Relaxed structures: P63/mmc Tb(10-10) on I4/mmm Ba3In2O6(001)

5 cells of Tb(10-10) on 6 of Ba3In2O6(001), with [2-423] along [2-10]; the film is strained by +3.1% and −0.1% in the plane and −1.0% along its normal. The learned potential PET-MAD placed the film on the substrate, for up to three pairs of terminations. DFT then relaxed up to 6 Å on each side of the interface, with the rest of the substrate held and the rest of the film rigid, and the same atoms of each slab alone.

The interface (Ba54In36O108Tb40), relaxed in r2SCAN+rVV10:
238
Lattice="4.1927 8.3855 0 -8.3855 8.3855 0 0 0 56" pbc="T T F"
O -2.101 2.101 6.567
O -6.294 6.294 6.567
O -2.101 6.294 6.567
O 2.092 6.294 6.567
O -6.294 10.487 6.567
O -2.101 10.487 6.567
Ba -4.191 4.19 6.888
Ba 0.002 4.19 6.888
Ba -8.384 8.383 6.888
Ba -4.191 8.383 6.888
Ba 0.002 8.383 6.888
Ba -4.191 12.575 6.888
In -2.096 2.098 8.626
In -6.289 6.29 8.626
In -2.096 6.29 8.626
In 2.096 6.29 8.626
In -6.289 10.483 8.626
In -2.096 10.483 8.626
O -0.001 2.096 9.024
O -2.097 4.193 9.027
O 2.096 4.193 9.027
O -4.194 6.288 9.024
O -0.001 6.288 9.024
O -6.29 8.386 9.027
O -2.097 8.386 9.027
O 2.096 8.386 9.027
O -4.194 10.481 9.024
O -0.001 10.481 9.024
O -2.097 12.579 9.027
O -4.194 14.674 9.024
Ba -0.001 4.192 10.835
Ba -4.194 8.384 10.835
Ba -0.001 8.384 10.835
Ba 4.192 8.384 10.835
Ba -4.194 12.577 10.835
Ba -0.001 12.577 10.835
O 0 2.096 12.649
O -2.096 4.193 12.649
O 2.096 4.193 12.649
O -4.193 6.289 12.649
O 0 6.289 12.649
O -6.289 8.386 12.649
O -2.096 8.386 12.649
O 2.096 8.386 12.649
O -4.193 10.482 12.649
O 0 10.482 12.649
O -2.096 12.578 12.649
O -4.193 14.675 12.649
In -2.096 2.096 13.043
In -6.289 6.289 13.043
In -2.096 6.289 13.043
In 2.096 6.289 13.043
In -6.289 10.482 13.043
In -2.096 10.482 13.043
Ba 0 0 14.787
Ba -4.193 4.193 14.787
Ba 0 4.193 14.787
Ba -4.193 8.386 14.787
Ba 0 8.386 14.787
Ba -4.193 12.578 14.787
O -2.096 2.096 15.125
O -6.289 6.289 15.125
O -2.096 6.289 15.125
O 2.096 6.289 15.125
O -6.289 10.482 15.125
O -2.096 10.482 15.125
O 0 0 17.333
O -4.193 4.193 17.333
O 0 4.193 17.333
O -4.193 8.386 17.333
O 0 8.386 17.333
O -4.193 12.578 17.333
Ba -2.096 2.096 17.671
Ba -6.289 6.289 17.671
Ba -2.096 6.289 17.671
Ba 2.096 6.289 17.671
Ba -6.289 10.482 17.671
Ba -2.096 10.482 17.671
In 0 0 19.415
In -4.193 4.193 19.415
In 0 4.193 19.415
In -4.193 8.385 19.415
In 0 8.385 19.415
In -4.193 12.578 19.415
O 0 2.096 19.809
O -2.096 4.193 19.809
O 2.096 4.193 19.809
O -4.193 6.289 19.809
O 0 6.289 19.809
O -6.289 8.386 19.809
O -2.096 8.386 19.809
O 2.096 8.386 19.809
O -4.193 10.482 19.809
O 0 10.482 19.809
O -2.096 12.578 19.809
O -4.193 14.675 19.809
Ba -2.096 2.096 21.615
Ba -6.289 6.289 21.615
Ba -2.096 6.289 21.615
Ba 2.096 6.289 21.615
Ba -6.289 10.482 21.615
Ba -2.096 10.482 21.615
O 0 2.096 23.421
O -2.096 4.193 23.421
O 2.096 4.193 23.421
O -4.193 6.289 23.421
O 0 6.289 23.421
O -6.289 8.386 23.421
O -2.096 8.386 23.421
O 2.096 8.386 23.421
O -4.193 10.482 23.421
O 0 10.482 23.421
O -2.096 12.578 23.421
O -4.193 14.675 23.421
In 0 0 23.815
In -4.193 4.193 23.815
In 0 4.193 23.815
In -4.193 8.386 23.815
In 0 8.386 23.815
In -4.193 12.578 23.815
Ba -2.096 2.096 25.56
Ba -6.289 6.289 25.56
Ba -2.096 6.289 25.56
Ba 2.096 6.289 25.56
Ba -6.289 10.482 25.56
Ba -2.096 10.482 25.56
O 0 0 25.897
O -4.193 4.193 25.897
O 0 4.193 25.897
O -4.193 8.385 25.897
O 0 8.385 25.897
O -4.193 12.578 25.897
O -2.096 2.096 28.105
O -6.289 6.289 28.105
O -2.096 6.289 28.105
O 2.096 6.289 28.105
O -6.289 10.482 28.105
O -2.096 10.482 28.105
Ba 0 0 28.443
Ba -4.193 4.193 28.443
Ba 0 4.193 28.443
Ba -4.193 8.386 28.443
Ba 0 8.386 28.443
Ba -4.193 12.578 28.443
In -2.096 2.096 30.188
In -6.289 6.289 30.188
In -2.096 6.289 30.188
In 2.096 6.289 30.188
In -6.289 10.482 30.188
In -2.096 10.482 30.188
O 0 2.096 30.582
O -2.096 4.193 30.582
O 2.096 4.193 30.582
O -4.193 6.289 30.582
O 0 6.289 30.582
O -6.289 8.386 30.582
O -2.096 8.386 30.582
O 2.096 8.386 30.582
O -4.193 10.482 30.582
O 0 10.482 30.582
O -2.096 12.578 30.582
O -4.193 14.675 30.582
Ba -4.192 4.196 32.302
Ba 0.001 4.191 32.299
Ba -8.382 8.385 32.302
Ba -4.188 8.385 32.309
Ba -0.001 8.389 32.305
Ba -4.189 12.584 32.304
O -2.092 4.169 34.245
O 0 6.29 34.218
O 2.097 8.399 34.242
O -4.181 10.488 34.234
O -2.092 12.618 34.247
O 0.005 2.076 34.283
O -4.188 6.29 34.31
O -6.28 8.371 34.251
O -2.091 8.394 34.315
O 0.007 10.493 34.285
O -6.284 12.581 34.272
O -4.187 14.697 34.313
In -6.273 10.467 34.444
In -2.084 6.274 34.465
In 2.088 6.306 34.459
In -2.094 10.515 34.47
In 2.101 10.473 34.532
In -6.282 6.304 34.573
Ba -4.17 4.2 36.132
Ba 0.034 4.165 36.128
Ba -4.222 12.607 36.149
Ba -4.124 8.384 36.18
Ba -0.048 8.408 36.168
Ba 4.189 8.386 36.155
O -2.058 6.169 36.631
O 2.052 6.364 36.629
O -6.253 10.413 36.611
O -2.094 10.635 36.632
O 2.128 10.431 36.725
O -6.302 6.346 36.776
Tb -2.088 5.942 38.746
Tb 1.941 6.435 38.733
Tb -6.191 10.327 38.707
Tb -2.01 10.909 38.744
Tb -6.266 6.363 38.93
Tb 2.123 10.416 38.874
Tb -3.744 8.249 40.346
Tb 0.295 4 40.391
Tb -0.351 8.656 40.353
Tb -4.526 12.704 40.412
Tb -3.995 4.227 41.422
Tb 2.752 7.718 41.877
Tb -6.48 9.383 42.081
Tb -0.746 6.188 42.305
Tb -2.993 10.775 42.352
Tb -2.715 14.318 42.977
Tb -1.084 2.66 43.067
Tb -6.117 12.742 43.219
Tb -3.645 7.492 43.366
Tb -0.117 9.44 43.389
Tb -2.289 5.15 45.255
Tb 1.065 6.828 45.255
Tb -8.159 8.505 45.255
Tb -4.805 10.182 45.255
Tb -1.451 11.859 45.255
Tb 0.64 3.472 46.269
Tb -5.229 6.826 46.269
Tb -1.875 8.503 46.269
Tb 1.479 10.18 46.269
Tb -4.391 13.535 46.269
Tb -3.976 4.304 48.258
Tb -0.621 5.982 48.258
Tb 2.733 7.659 48.258
Tb -6.491 9.336 48.258
Tb -3.137 11.013 48.258
Tb -1.041 2.629 49.278
Tb -3.556 7.661 49.278
Tb -0.202 9.338 49.278
Tb -6.072 12.692 49.278
Tb -2.718 14.369 49.278

The strained slab of P63/mmc Tb(10-10) alone (Tb40), relaxed in r2SCAN+rVV10:
40
Lattice="4.1927 8.3855 0 -8.3855 8.3855 0 0 0 24" pbc="T T F"
Tb -2.225 5.177 6.915
Tb 1.128 6.859 6.916
Tb -8.099 8.542 6.915
Tb -4.745 10.218 6.915
Tb -1.388 11.888 6.916
Tb 0.708 3.506 7.966
Tb -5.163 6.861 7.96
Tb -1.81 8.536 7.962
Tb 1.544 10.213 7.965
Tb -4.323 13.57 7.963
Tb -3.904 4.347 9.888
Tb -0.551 6.023 9.889
Tb 2.805 7.7 9.889
Tb -6.419 9.377 9.889
Tb -3.067 11.053 9.887
Tb -0.971 2.669 10.912
Tb -3.487 7.699 10.912
Tb -0.133 9.377 10.912
Tb -6.002 12.732 10.912
Tb -2.647 14.408 10.911
Tb -2.224 5.188 13.094
Tb 1.13 6.865 13.094
Tb -8.094 8.543 13.094
Tb -4.74 10.22 13.094
Tb -1.385 11.897 13.094
Tb 0.706 3.51 14.107
Tb -5.164 6.864 14.107
Tb -1.81 8.541 14.107
Tb 1.544 10.218 14.107
Tb -4.326 13.572 14.107
Tb -3.91 4.342 16.096
Tb -0.556 6.019 16.096
Tb 2.798 7.697 16.096
Tb -6.426 9.374 16.096
Tb -3.072 11.051 16.096
Tb -0.975 2.667 17.117
Tb -3.491 7.698 17.117
Tb -0.137 9.376 17.117
Tb -6.007 12.73 17.117
Tb -2.652 14.407 17.117
